Relaxed structures from a DFT study of atomic H adsorbed on Ru(0001) precovered with 2.5 CN per nm²

They can include metastable forms and reference structures, such as a clean host or a free molecule. Learned potentials proposed many of the starting structures, and made any amorphous part.

A slab (C4N4Ru100), relaxed in rev-vdW-DF2 with the first 50 atoms held:
108
Lattice="13.5531 0 0 -6.7765 11.7373 0 0 0 22.5" pbc="T T F"
Ru 0 1.565 6
Ru 2.711 1.565 6
Ru 5.421 1.565 6
Ru 8.132 1.565 6
Ru 10.842 1.565 6
Ru -1.355 3.912 6
Ru 1.355 3.912 6
Ru 4.066 3.912 6
Ru 6.777 3.912 6
Ru 9.487 3.912 6
Ru -2.711 6.26 6
Ru 0 6.26 6
Ru 2.711 6.26 6
Ru 5.421 6.26 6
Ru 8.132 6.26 6
Ru -4.066 8.607 6
Ru -1.355 8.607 6
Ru 1.355 8.607 6
Ru 4.066 8.607 6
Ru 6.776 8.607 6
Ru -5.421 10.955 6
Ru -2.711 10.955 6
Ru 0 10.955 6
Ru 2.711 10.955 6
Ru 5.421 10.955 6
Ru 1.355 0.782 8.138
Ru 4.066 0.782 8.138
Ru 6.777 0.782 8.138
Ru 9.487 0.782 8.138
Ru 12.198 0.782 8.138
Ru 0 3.13 8.138
Ru 2.711 3.13 8.138
Ru 5.421 3.13 8.138
Ru 8.132 3.13 8.138
Ru 10.843 3.13 8.138
Ru -1.355 5.477 8.138
Ru 1.355 5.477 8.138
Ru 4.066 5.477 8.138
Ru 6.777 5.477 8.138
Ru 9.487 5.477 8.138
Ru -2.711 7.825 8.138
Ru 0 7.825 8.138
Ru 2.711 7.825 8.138
Ru 5.421 7.825 8.138
Ru 8.132 7.825 8.138
Ru -4.066 10.172 8.138
Ru -1.355 10.172 8.138
Ru 1.355 10.172 8.138
Ru 4.066 10.172 8.138
Ru 6.777 10.172 8.138
Ru -0.001 1.561 10.274
Ru 2.71 1.572 10.254
Ru 5.423 1.563 10.271
Ru 8.134 1.567 10.288
Ru 10.837 1.56 10.28
Ru -1.362 3.905 10.272
Ru 1.362 3.912 10.272
Ru 4.062 3.912 10.263
Ru 6.776 3.914 10.281
Ru 9.492 3.913 10.267
Ru -2.708 6.255 10.279
Ru 0.009 6.251 10.259
Ru 2.713 6.256 10.284
Ru 5.417 6.256 10.278
Ru 8.132 6.267 10.255
Ru -4.066 8.609 10.3
Ru -1.349 8.609 10.274
Ru 1.354 8.611 10.278
Ru 4.07 8.613 10.283
Ru 6.78 8.603 10.268
Ru -5.422 10.955 10.279
Ru -2.708 10.957 10.285
Ru -0.004 10.958 10.263
Ru 2.709 10.963 10.256
Ru 5.422 10.952 10.269
Ru 6.725 0.796 12.332
Ru 12.242 0.797 12.333
Ru -0.04 3.107 12.326
Ru 5.448 3.127 12.332
Ru 8.128 3.098 12.344
Ru 10.871 3.112 12.336
Ru 4.081 5.466 12.339
Ru -2.7 7.85 12.336
Ru 2.749 7.811 12.338
Ru 5.402 7.815 12.333
Ru 6.749 10.15 12.332
Ru -4.069 10.154 12.349
Ru -1.328 10.173 12.331
Ru 1.305 0.731 12.382
Ru 4.116 0.731 12.382
Ru 9.488 0.829 12.403
Ru 2.721 3.173 12.403
Ru 6.734 5.437 12.374
Ru 9.5 5.426 12.367
Ru -1.403 5.451 12.365
Ru 1.398 5.451 12.401
Ru -0.037 7.843 12.367
Ru 8.124 7.873 12.409
Ru 1.311 10.132 12.37
Ru 4.109 10.126 12.376
C 2.714 1.748 13.759
C 0.175 6.148 13.784
C 8.129 6.45 13.774
C 2.709 11.146 13.766
N 2.713 0.575 14.185
N 8.15 5.286 14.214
N -0.83 6.744 14.214
N 2.706 9.971 14.187

A slab (C4N4Ru100), relaxed in rev-vdW-DF2 with the first 50 atoms held:
108
Lattice="13.5531 0 0 -6.7765 11.7373 0 0 0 22.5" pbc="T T F"
Ru 0 1.565 6
Ru 2.711 1.565 6
Ru 5.421 1.565 6
Ru 8.132 1.565 6
Ru 10.842 1.565 6
Ru -1.355 3.912 6
Ru 1.355 3.912 6
Ru 4.066 3.912 6
Ru 6.777 3.912 6
Ru 9.487 3.912 6
Ru -2.711 6.26 6
Ru 0 6.26 6
Ru 2.711 6.26 6
Ru 5.421 6.26 6
Ru 8.132 6.26 6
Ru -4.066 8.607 6
Ru -1.355 8.607 6
Ru 1.355 8.607 6
Ru 4.066 8.607 6
Ru 6.776 8.607 6
Ru -5.421 10.955 6
Ru -2.711 10.955 6
Ru 0 10.955 6
Ru 2.711 10.955 6
Ru 5.421 10.955 6
Ru 1.355 0.782 8.138
Ru 4.066 0.782 8.138
Ru 6.777 0.782 8.138
Ru 9.487 0.782 8.138
Ru 12.198 0.782 8.138
Ru 0 3.13 8.138
Ru 2.711 3.13 8.138
Ru 5.421 3.13 8.138
Ru 8.132 3.13 8.138
Ru 10.843 3.13 8.138
Ru -1.355 5.477 8.138
Ru 1.355 5.477 8.138
Ru 4.066 5.477 8.138
Ru 6.777 5.477 8.138
Ru 9.487 5.477 8.138
Ru -2.711 7.825 8.138
Ru 0 7.825 8.138
Ru 2.711 7.825 8.138
Ru 5.421 7.825 8.138
Ru 8.132 7.825 8.138
Ru -4.066 10.172 8.138
Ru -1.355 10.172 8.138
Ru 1.355 10.172 8.138
Ru 4.066 10.172 8.138
Ru 6.777 10.172 8.138
Ru 0.004 1.563 10.28
Ru 2.708 1.571 10.284
Ru 5.423 1.557 10.283
Ru 8.137 1.564 10.254
Ru 10.842 1.557 10.277
Ru -1.351 3.908 10.273
Ru 1.352 3.913 10.267
Ru 4.073 3.914 10.293
Ru 6.785 3.916 10.269
Ru 9.487 3.912 10.273
Ru -2.721 6.254 10.261
Ru -0.003 6.255 10.278
Ru 2.711 6.266 10.256
Ru 5.422 6.258 10.276
Ru 8.129 6.257 10.286
Ru -4.063 8.613 10.279
Ru -1.366 8.612 10.276
Ru 1.353 8.605 10.288
Ru 4.063 8.607 10.268
Ru 6.773 8.614 10.281
Ru 0.003 10.95 10.279
Ru -5.419 10.964 10.254
Ru -2.707 10.958 10.266
Ru 2.709 10.95 10.27
Ru 5.418 10.956 10.271
Ru 4.082 0.793 12.335
Ru 12.168 0.8 12.337
Ru -0.017 3.12 12.336
Ru 2.706 3.101 12.343
Ru 5.414 3.125 12.339
Ru 10.883 3.104 12.329
Ru 6.752 5.493 12.339
Ru 5.441 7.824 12.333
Ru 8.092 7.812 12.337
Ru -0.009 7.864 12.335
Ru 1.356 10.142 12.341
Ru -1.352 10.196 12.331
Ru 4.08 10.17 12.334
Ru 9.542 0.744 12.403
Ru 1.353 0.832 12.406
Ru 6.726 0.764 12.377
Ru 8.108 3.169 12.373
Ru 1.344 5.432 12.366
Ru 4.103 5.44 12.379
Ru 9.439 5.443 12.4
Ru -1.311 5.454 12.364
Ru -2.674 7.85 12.368
Ru 2.717 7.878 12.405
Ru -4.025 10.136 12.368
Ru 6.74 10.132 12.373
C 8.322 1.449 13.779
C -2.895 6.145 13.781
C 2.709 6.469 13.78
C -5.421 11.154 13.775
N 7.319 2.042 14.217
N 2.698 5.303 14.215
N -1.898 6.749 14.216
N -5.416 9.984 14.202

A slab (C4N4Ru100), relaxed in rev-vdW-DF2 with the first 50 atoms held:
108
Lattice="13.5531 0 0 -6.7765 11.7373 0 0 0 22.5" pbc="T T F"
Ru 0 1.565 6
Ru 2.711 1.565 6
Ru 5.421 1.565 6
Ru 8.132 1.565 6
Ru 10.842 1.565 6
Ru -1.355 3.912 6
Ru 1.355 3.912 6
Ru 4.066 3.912 6
Ru 6.777 3.912 6
Ru 9.487 3.912 6
Ru -2.711 6.26 6
Ru 0 6.26 6
Ru 2.711 6.26 6
Ru 5.421 6.26 6
Ru 8.132 6.26 6
Ru -4.066 8.607 6
Ru -1.355 8.607 6
Ru 1.355 8.607 6
Ru 4.066 8.607 6
Ru 6.776 8.607 6
Ru -5.421 10.955 6
Ru -2.711 10.955 6
Ru 0 10.955 6
Ru 2.711 10.955 6
Ru 5.421 10.955 6
Ru 1.355 0.782 8.138
Ru 4.066 0.782 8.138
Ru 6.777 0.782 8.138
Ru 9.487 0.782 8.138
Ru 12.198 0.782 8.138
Ru 0 3.13 8.138
Ru 2.711 3.13 8.138
Ru 5.421 3.13 8.138
Ru 8.132 3.13 8.138
Ru 10.843 3.13 8.138
Ru -1.355 5.477 8.138
Ru 1.355 5.477 8.138
Ru 4.066 5.477 8.138
Ru 6.777 5.477 8.138
Ru 9.487 5.477 8.138
Ru -2.711 7.825 8.138
Ru 0 7.825 8.138
Ru 2.711 7.825 8.138
Ru 5.421 7.825 8.138
Ru 8.132 7.825 8.138
Ru -4.066 10.172 8.138
Ru -1.355 10.172 8.138
Ru 1.355 10.172 8.138
Ru 4.066 10.172 8.138
Ru 6.777 10.172 8.138
Ru 0.003 1.565 10.257
Ru 2.709 1.562 10.268
Ru 5.421 1.562 10.272
Ru 8.13 1.565 10.274
Ru 10.841 1.56 10.27
Ru -1.351 3.918 10.294
Ru 1.352 3.913 10.278
Ru 4.067 3.904 10.281
Ru 6.781 3.91 10.254
Ru 9.491 3.908 10.283
Ru -2.717 6.266 10.281
Ru 0.005 6.263 10.268
Ru 2.707 6.256 10.284
Ru 5.429 6.261 10.276
Ru 8.131 6.26 10.265
Ru -4.071 8.611 10.28
Ru -1.357 8.614 10.253
Ru 1.358 8.601 10.279
Ru 4.069 8.601 10.261
Ru 6.776 8.601 10.271
Ru -5.421 10.958 10.277
Ru -2.713 10.956 10.27
Ru -0.004 10.953 10.287
Ru 2.718 10.961 10.277
Ru 5.425 10.953 10.273
Ru 4.068 0.79 12.335
Ru 6.771 0.754 12.338
Ru 9.457 0.799 12.339
Ru 2.717 3.146 12.332
Ru 10.814 3.138 12.343
Ru -1.367 5.471 12.343
Ru 1.364 5.456 12.333
Ru 4.032 5.452 12.333
Ru 9.504 5.482 12.334
Ru 8.135 7.813 12.334
Ru 6.816 10.148 12.33
Ru -4.1 10.188 12.338
Ru 1.364 10.21 12.335
Ru 1.405 0.752 12.402
Ru 12.139 0.77 12.372
Ru 5.372 3.118 12.377
Ru 8.176 3.099 12.402
Ru -0.017 3.176 12.381
Ru 6.762 5.516 12.375
Ru -2.759 7.791 12.372
Ru 0.005 7.782 12.366
Ru 2.659 7.81 12.368
Ru 5.453 7.824 12.394
Ru -1.365 10.233 12.405
Ru 4.04 10.227 12.369
C 0.179 1.448 13.775
C 6.962 3.792 13.785
C 4.235 8.513 13.783
C -1.366 8.815 13.775
N -0.83 2.03 14.213
N 5.956 4.386 14.213
N -1.348 7.651 14.217
N 3.237 9.121 14.209

A slab (C4N4Ru100), relaxed in rev-vdW-DF2 with the first 50 atoms held:
108
Lattice="13.5531 0 0 -6.7765 11.7373 0 0 0 22.5" pbc="T T F"
Ru 0 1.565 6
Ru 2.711 1.565 6
Ru 5.421 1.565 6
Ru 8.132 1.565 6
Ru 10.842 1.565 6
Ru -1.355 3.912 6
Ru 1.355 3.912 6
Ru 4.066 3.912 6
Ru 6.777 3.912 6
Ru 9.487 3.912 6
Ru -2.711 6.26 6
Ru 0 6.26 6
Ru 2.711 6.26 6
Ru 5.421 6.26 6
Ru 8.132 6.26 6
Ru -4.066 8.607 6
Ru -1.355 8.607 6
Ru 1.355 8.607 6
Ru 4.066 8.607 6
Ru 6.776 8.607 6
Ru -5.421 10.955 6
Ru -2.711 10.955 6
Ru 0 10.955 6
Ru 2.711 10.955 6
Ru 5.421 10.955 6
Ru 1.355 0.782 8.138
Ru 4.066 0.782 8.138
Ru 6.777 0.782 8.138
Ru 9.487 0.782 8.138
Ru 12.198 0.782 8.138
Ru 0 3.13 8.138
Ru 2.711 3.13 8.138
Ru 5.421 3.13 8.138
Ru 8.132 3.13 8.138
Ru 10.843 3.13 8.138
Ru -1.355 5.477 8.138
Ru 1.355 5.477 8.138
Ru 4.066 5.477 8.138
Ru 6.777 5.477 8.138
Ru 9.487 5.477 8.138
Ru -2.711 7.825 8.138
Ru 0 7.825 8.138
Ru 2.711 7.825 8.138
Ru 5.421 7.825 8.138
Ru 8.132 7.825 8.138
Ru -4.066 10.172 8.138
Ru -1.355 10.172 8.138
Ru 1.355 10.172 8.138
Ru 4.066 10.172 8.138
Ru 6.777 10.172 8.138
Ru 2.71 10.96 10.249
Ru 0.001 1.569 10.253
Ru 2.716 1.561 10.281
Ru 5.423 1.559 10.275
Ru 8.133 1.562 10.271
Ru 10.839 1.567 10.292
Ru -1.353 3.924 10.276
Ru 1.359 3.912 10.267
Ru 4.075 3.909 10.258
Ru 6.778 3.908 10.267
Ru 9.477 3.917 10.279
Ru -2.711 6.268 10.254
Ru 0.004 6.258 10.277
Ru 2.717 6.263 10.293
Ru 5.42 6.255 10.281
Ru 8.132 6.265 10.275
Ru -4.064 8.607 10.274
Ru -1.356 8.605 10.266
Ru 1.354 8.612 10.282
Ru 4.074 8.61 10.273
Ru 6.774 8.609 10.283
Ru -5.415 10.952 10.28
Ru -2.711 10.95 10.269
Ru -0.001 10.954 10.279
Ru 5.42 10.956 10.274
Ru 4.075 0.731 12.332
Ru 6.747 0.793 12.336
Ru 8.126 3.105 12.338
Ru 10.807 3.127 12.334
Ru 1.312 5.491 12.333
Ru 6.819 5.487 12.33
Ru 0.024 7.83 12.334
Ru 2.701 7.811 12.341
Ru 5.445 7.796 12.336
Ru 8.094 7.838 12.335
Ru 6.774 10.134 12.334
Ru -4.042 10.169 12.337
Ru -1.351 10.172 12.335
Ru 1.377 0.741 12.367
Ru 9.485 0.831 12.404
Ru 12.218 0.763 12.356
Ru 2.712 3.149 12.357
Ru 5.48 3.095 12.399
Ru 0.007 3.158 12.38
Ru -1.325 5.444 12.379
Ru 9.447 5.435 12.381
Ru 4.047 5.509 12.381
Ru -2.713 7.876 12.4
Ru 1.317 10.135 12.374
Ru 4.091 10.119 12.363
C 0.023 1.802 13.809
C 4.296 3.79 13.804
C -2.723 6.479 13.781
C 2.711 11.156 13.777
N -2.721 5.31 14.208
N 2.745 9.995 14.22
N 0.033 0.644 14.251
N 3.292 4.366 14.251

A slab (C4HN4Ru100), relaxed in rev-vdW-DF2 with the first 50 atoms held:
109
Lattice="13.5531 0 0 -6.7765 11.7373 0 0 0 22.5" pbc="T T F"
Ru 0 1.565 6
Ru 2.711 1.565 6
Ru 5.421 1.565 6
Ru 8.132 1.565 6
Ru 10.842 1.565 6
Ru -1.355 3.912 6
Ru 1.355 3.912 6
Ru 4.066 3.912 6
Ru 6.777 3.912 6
Ru 9.487 3.912 6
Ru -2.711 6.26 6
Ru 0 6.26 6
Ru 2.711 6.26 6
Ru 5.421 6.26 6
Ru 8.132 6.26 6
Ru -4.066 8.607 6
Ru -1.355 8.607 6
Ru 1.355 8.607 6
Ru 4.066 8.607 6
Ru 6.776 8.607 6
Ru -5.421 10.955 6
Ru -2.711 10.955 6
Ru 0 10.955 6
Ru 2.711 10.955 6
Ru 5.421 10.955 6
Ru 1.355 0.782 8.138
Ru 4.066 0.782 8.138
Ru 6.777 0.782 8.138
Ru 9.487 0.782 8.138
Ru 12.198 0.782 8.138
Ru 0 3.13 8.138
Ru 2.711 3.13 8.138
Ru 5.421 3.13 8.138
Ru 8.132 3.13 8.138
Ru 10.843 3.13 8.138
Ru -1.355 5.477 8.138
Ru 1.355 5.477 8.138
Ru 4.066 5.477 8.138
Ru 6.777 5.477 8.138
Ru 9.487 5.477 8.138
Ru -2.711 7.825 8.138
Ru 0 7.825 8.138
Ru 2.711 7.825 8.138
Ru 5.421 7.825 8.138
Ru 8.132 7.825 8.138
Ru -4.066 10.172 8.138
Ru -1.355 10.172 8.138
Ru 1.355 10.172 8.138
Ru 4.066 10.172 8.138
Ru 6.777 10.172 8.138
Ru 2.714 6.263 10.245
Ru -0.001 1.565 10.27
Ru 2.711 1.571 10.286
Ru 5.423 1.562 10.27
Ru 8.132 1.564 10.274
Ru 10.842 1.566 10.271
Ru -1.353 3.908 10.279
Ru 1.349 3.913 10.273
Ru 4.07 3.919 10.281
Ru 6.778 3.906 10.273
Ru 9.491 3.91 10.257
Ru -2.719 6.257 10.276
Ru 0.005 6.265 10.273
Ru 5.423 6.259 10.284
Ru 8.137 6.261 10.286
Ru -4.066 8.61 10.271
Ru -1.358 8.616 10.251
Ru 1.36 8.608 10.288
Ru 4.064 8.603 10.274
Ru 6.771 8.608 10.279
Ru 2.71 10.947 10.279
Ru -5.423 10.963 10.255
Ru -2.711 10.963 10.278
Ru -0.003 10.961 10.27
Ru 5.422 10.957 10.272
Ru 4.109 0.807 12.336
Ru 6.774 0.787 12.335
Ru 9.496 0.75 12.333
Ru 12.159 0.795 12.331
Ru -0.008 3.11 12.339
Ru 2.706 3.11 12.345
Ru 5.417 3.104 12.335
Ru -1.319 5.457 12.325
Ru 6.74 5.487 12.335
Ru 5.453 7.828 12.337
Ru 8.12 7.806 12.335
Ru -4.085 10.155 12.349
Ru 1.375 10.22 12.349
Ru 4.08 10.183 12.349
Ru 1.352 0.837 12.404
Ru 8.081 3.117 12.372
Ru 10.895 3.095 12.401
Ru 1.32 5.426 12.36
Ru 4.116 5.426 12.379
Ru 9.457 5.502 12.372
Ru -2.719 7.782 12.355
Ru -0.031 7.804 12.35
Ru 2.713 7.847 12.444
Ru 6.75 10.137 12.369
Ru -1.359 10.219 12.387
H 2.708 9.399 13.449
C 9.672 3.79 13.779
C 2.709 6.388 13.766
C -1.378 8.854 13.808
C -5.439 11.182 13.797
N 8.668 4.372 14.225
N 2.689 5.226 14.212
N -1.379 7.692 14.241
N -5.416 10.02 14.234

A slab (C4HN4Ru100), relaxed in rev-vdW-DF2 with the first 50 atoms held:
109
Lattice="13.5531 0 0 -6.7765 11.7373 0 0 0 22.5" pbc="T T F"
Ru 0 1.565 6
Ru 2.711 1.565 6
Ru 5.421 1.565 6
Ru 8.132 1.565 6
Ru 10.842 1.565 6
Ru -1.355 3.912 6
Ru 1.355 3.912 6
Ru 4.066 3.912 6
Ru 6.777 3.912 6
Ru 9.487 3.912 6
Ru -2.711 6.26 6
Ru 0 6.26 6
Ru 2.711 6.26 6
Ru 5.421 6.26 6
Ru 8.132 6.26 6
Ru -4.066 8.607 6
Ru -1.355 8.607 6
Ru 1.355 8.607 6
Ru 4.066 8.607 6
Ru 6.776 8.607 6
Ru -5.421 10.955 6
Ru -2.711 10.955 6
Ru 0 10.955 6
Ru 2.711 10.955 6
Ru 5.421 10.955 6
Ru 1.355 0.782 8.138
Ru 4.066 0.782 8.138
Ru 6.777 0.782 8.138
Ru 9.487 0.782 8.138
Ru 12.198 0.782 8.138
Ru 0 3.13 8.138
Ru 2.711 3.13 8.138
Ru 5.421 3.13 8.138
Ru 8.132 3.13 8.138
Ru 10.843 3.13 8.138
Ru -1.355 5.477 8.138
Ru 1.355 5.477 8.138
Ru 4.066 5.477 8.138
Ru 6.777 5.477 8.138
Ru 9.487 5.477 8.138
Ru -2.711 7.825 8.138
Ru 0 7.825 8.138
Ru 2.711 7.825 8.138
Ru 5.421 7.825 8.138
Ru 8.132 7.825 8.138
Ru -4.066 10.172 8.138
Ru -1.355 10.172 8.138
Ru 1.355 10.172 8.138
Ru 4.066 10.172 8.138
Ru 6.777 10.172 8.138
Ru 5.421 6.265 10.248
Ru 0 1.573 10.255
Ru 2.714 1.564 10.279
Ru 5.427 1.568 10.291
Ru 8.13 1.562 10.28
Ru 10.843 1.57 10.275
Ru -1.354 3.911 10.273
Ru 1.355 3.904 10.26
Ru 4.064 3.915 10.278
Ru 6.784 3.914 10.271
Ru 9.483 3.913 10.283
Ru -2.705 6.256 10.279
Ru 0 6.256 10.274
Ru 2.711 6.258 10.283
Ru 8.131 6.26 10.274
Ru -4.064 8.61 10.254
Ru -1.356 8.605 10.275
Ru 1.359 8.602 10.279
Ru 4.07 8.608 10.265
Ru 6.773 8.61 10.291
Ru -5.419 10.966 10.278
Ru -2.708 10.954 10.267
Ru 0.009 10.951 10.256
Ru 2.713 10.951 10.265
Ru 5.41 10.957 10.28
Ru 4.024 0.793 12.334
Ru 9.53 0.791 12.328
Ru 2.737 3.139 12.331
Ru 5.411 3.114 12.338
Ru 8.154 3.102 12.335
Ru 10.803 3.143 12.334
Ru 9.486 5.439 12.333
Ru -1.344 5.465 12.337
Ru -0.008 7.784 12.346
Ru 4.054 10.148 12.336
Ru 6.74 10.169 12.334
Ru 1.389 0.75 12.379
Ru 12.158 0.739 12.38
Ru 6.758 0.814 12.378
Ru -0.006 3.182 12.401
Ru 4.045 5.437 12.366
Ru 6.798 5.425 12.361
Ru 1.356 5.457 12.352
Ru -2.689 7.781 12.367
Ru 2.695 7.841 12.353
Ru 8.151 7.804 12.356
Ru 5.422 7.871 12.402
Ru -4.059 10.2 12.38
Ru -1.353 10.192 12.353
Ru 1.408 10.152 12.394
H 1.355 7.023 13.434
C -0.013 1.78 13.777
C 5.424 6.466 13.783
C -4.045 8.844 13.808
C 0.228 10.843 13.807
N -0.011 0.611 14.207
N 5.46 5.307 14.23
N -4.033 7.685 14.247
N -0.784 11.406 14.251

A slab (C4HN4Ru100), relaxed in rev-vdW-DF2 with the first 50 atoms held:
109
Lattice="13.5531 0 0 -6.7765 11.7373 0 0 0 22.5" pbc="T T F"
Ru 0 1.565 6
Ru 2.711 1.565 6
Ru 5.421 1.565 6
Ru 8.132 1.565 6
Ru 10.842 1.565 6
Ru -1.355 3.912 6
Ru 1.355 3.912 6
Ru 4.066 3.912 6
Ru 6.777 3.912 6
Ru 9.487 3.912 6
Ru -2.711 6.26 6
Ru 0 6.26 6
Ru 2.711 6.26 6
Ru 5.421 6.26 6
Ru 8.132 6.26 6
Ru -4.066 8.607 6
Ru -1.355 8.607 6
Ru 1.355 8.607 6
Ru 4.066 8.607 6
Ru 6.776 8.607 6
Ru -5.421 10.955 6
Ru -2.711 10.955 6
Ru 0 10.955 6
Ru 2.711 10.955 6
Ru 5.421 10.955 6
Ru 1.355 0.782 8.138
Ru 4.066 0.782 8.138
Ru 6.777 0.782 8.138
Ru 9.487 0.782 8.138
Ru 12.198 0.782 8.138
Ru 0 3.13 8.138
Ru 2.711 3.13 8.138
Ru 5.421 3.13 8.138
Ru 8.132 3.13 8.138
Ru 10.843 3.13 8.138
Ru -1.355 5.477 8.138
Ru 1.355 5.477 8.138
Ru 4.066 5.477 8.138
Ru 6.777 5.477 8.138
Ru 9.487 5.477 8.138
Ru -2.711 7.825 8.138
Ru 0 7.825 8.138
Ru 2.711 7.825 8.138
Ru 5.421 7.825 8.138
Ru 8.132 7.825 8.138
Ru -4.066 10.172 8.138
Ru -1.355 10.172 8.138
Ru 1.355 10.172 8.138
Ru 4.066 10.172 8.138
Ru 6.777 10.172 8.138
Ru 2.709 6.266 10.248
Ru -0.002 1.565 10.273
Ru 2.71 1.57 10.299
Ru 5.428 1.567 10.284
Ru 8.136 1.564 10.272
Ru 10.841 1.568 10.277
Ru -1.355 3.909 10.264
Ru 1.351 3.913 10.273
Ru 4.07 3.915 10.273
Ru 6.773 3.91 10.26
Ru 9.489 3.912 10.275
Ru -2.714 6.247 10.282
Ru -0.004 6.259 10.278
Ru 5.421 6.259 10.27
Ru 8.129 6.253 10.264
Ru -4.067 8.611 10.269
Ru -1.361 8.603 10.28
Ru 1.36 8.611 10.284
Ru 4.057 8.614 10.272
Ru 6.773 8.611 10.28
Ru 0.006 10.949 10.251
Ru 2.709 10.948 10.275
Ru -5.424 10.967 10.252
Ru -2.709 10.95 10.284
Ru 5.42 10.956 10.274
Ru 4.082 0.808 12.341
Ru 9.528 0.819 12.335
Ru 12.153 0.796 12.332
Ru -0.023 3.122 12.334
Ru 2.71 3.115 12.345
Ru 5.431 3.136 12.333
Ru 8.126 3.081 12.327
Ru 10.844 3.13 12.333
Ru -1.331 5.468 12.333
Ru -2.666 7.828 12.334
Ru -0.044 7.795 12.332
Ru 5.42 7.847 12.328
Ru 6.759 0.845 12.371
Ru 1.344 0.851 12.4
Ru 1.313 5.441 12.365
Ru 4.094 5.434 12.362
Ru 6.726 5.436 12.394
Ru 9.534 5.467 12.372
Ru 2.723 7.839 12.439
Ru 8.143 7.816 12.354
Ru -4.067 10.14 12.365
Ru -1.414 10.144 12.368
Ru 6.748 10.133 12.376
Ru 1.376 10.176 12.44
Ru 4.097 10.175 12.352
H 2.711 9.393 13.467
C 7.93 6.114 13.797
C 2.705 6.394 13.784
C 0.108 10.897 13.766
C -5.431 11.2 13.787
N 2.719 5.235 14.23
N 8.954 6.655 14.238
N -5.414 10.049 14.247
N -0.899 11.491 14.198

A slab (C4HN4Ru100), relaxed in rev-vdW-DF2 with the first 50 atoms held:
109
Lattice="13.5531 0 0 -6.7765 11.7373 0 0 0 22.5" pbc="T T F"
Ru 0 1.565 6
Ru 2.711 1.565 6
Ru 5.421 1.565 6
Ru 8.132 1.565 6
Ru 10.842 1.565 6
Ru -1.355 3.912 6
Ru 1.355 3.912 6
Ru 4.066 3.912 6
Ru 6.777 3.912 6
Ru 9.487 3.912 6
Ru -2.711 6.26 6
Ru 0 6.26 6
Ru 2.711 6.26 6
Ru 5.421 6.26 6
Ru 8.132 6.26 6
Ru -4.066 8.607 6
Ru -1.355 8.607 6
Ru 1.355 8.607 6
Ru 4.066 8.607 6
Ru 6.776 8.607 6
Ru -5.421 10.955 6
Ru -2.711 10.955 6
Ru 0 10.955 6
Ru 2.711 10.955 6
Ru 5.421 10.955 6
Ru 1.355 0.782 8.138
Ru 4.066 0.782 8.138
Ru 6.777 0.782 8.138
Ru 9.487 0.782 8.138
Ru 12.198 0.782 8.138
Ru 0 3.13 8.138
Ru 2.711 3.13 8.138
Ru 5.421 3.13 8.138
Ru 8.132 3.13 8.138
Ru 10.843 3.13 8.138
Ru -1.355 5.477 8.138
Ru 1.355 5.477 8.138
Ru 4.066 5.477 8.138
Ru 6.777 5.477 8.138
Ru 9.487 5.477 8.138
Ru -2.711 7.825 8.138
Ru 0 7.825 8.138
Ru 2.711 7.825 8.138
Ru 5.421 7.825 8.138
Ru 8.132 7.825 8.138
Ru -4.066 10.172 8.138
Ru -1.355 10.172 8.138
Ru 1.355 10.172 8.138
Ru 4.066 10.172 8.138
Ru 6.777 10.172 8.138
Ru 2.711 6.266 10.247
Ru -5.422 10.96 10.25
Ru 0 1.561 10.271
Ru 2.707 1.567 10.294
Ru 5.423 1.569 10.253
Ru 8.137 1.562 10.279
Ru 10.844 1.561 10.273
Ru -1.353 3.908 10.266
Ru 1.346 3.915 10.277
Ru 4.069 3.922 10.275
Ru 6.78 3.912 10.265
Ru 9.496 3.91 10.257
Ru -2.714 6.256 10.28
Ru 0 6.266 10.275
Ru 5.425 6.259 10.277
Ru 8.139 6.263 10.292
Ru -4.058 8.611 10.271
Ru -1.357 8.61 10.281
Ru 1.36 8.607 10.281
Ru 4.064 8.604 10.272
Ru 6.774 8.612 10.28
Ru 2.71 10.949 10.273
Ru -2.711 10.955 10.275
Ru 0.003 10.954 10.274
Ru 5.423 10.955 10.271
Ru 9.498 0.744 12.331
Ru 12.163 0.795 12.334
Ru -0.006 3.105 12.337
Ru 2.676 3.131 12.338
Ru -1.316 5.487 12.327
Ru 6.736 5.491 12.331
Ru -2.687 7.797 12.334
Ru -0.048 7.833 12.336
Ru 5.457 7.824 12.335
Ru 8.123 7.811 12.339
Ru -1.358 10.131 12.332
Ru 1.362 10.182 12.35
Ru 6.798 0.742 12.363
Ru 1.353 0.831 12.404
Ru 4.087 0.762 12.356
Ru 8.134 3.148 12.354
Ru 10.902 3.096 12.397
Ru 5.43 3.157 12.378
Ru 1.305 5.433 12.371
Ru 4.107 5.441 12.37
Ru 9.469 5.511 12.381
Ru 2.708 7.846 12.449
Ru -4.04 10.12 12.363
Ru 6.738 10.132 12.373
Ru 4.087 10.184 12.351
H 2.717 9.393 13.45
C 5.446 1.802 13.809
C 9.715 3.793 13.8
C 2.7 6.389 13.771
C -5.422 11.154 13.774
N 8.71 4.367 14.248
N 2.696 5.223 14.209
N -5.389 9.99 14.212
N 5.452 0.645 14.252
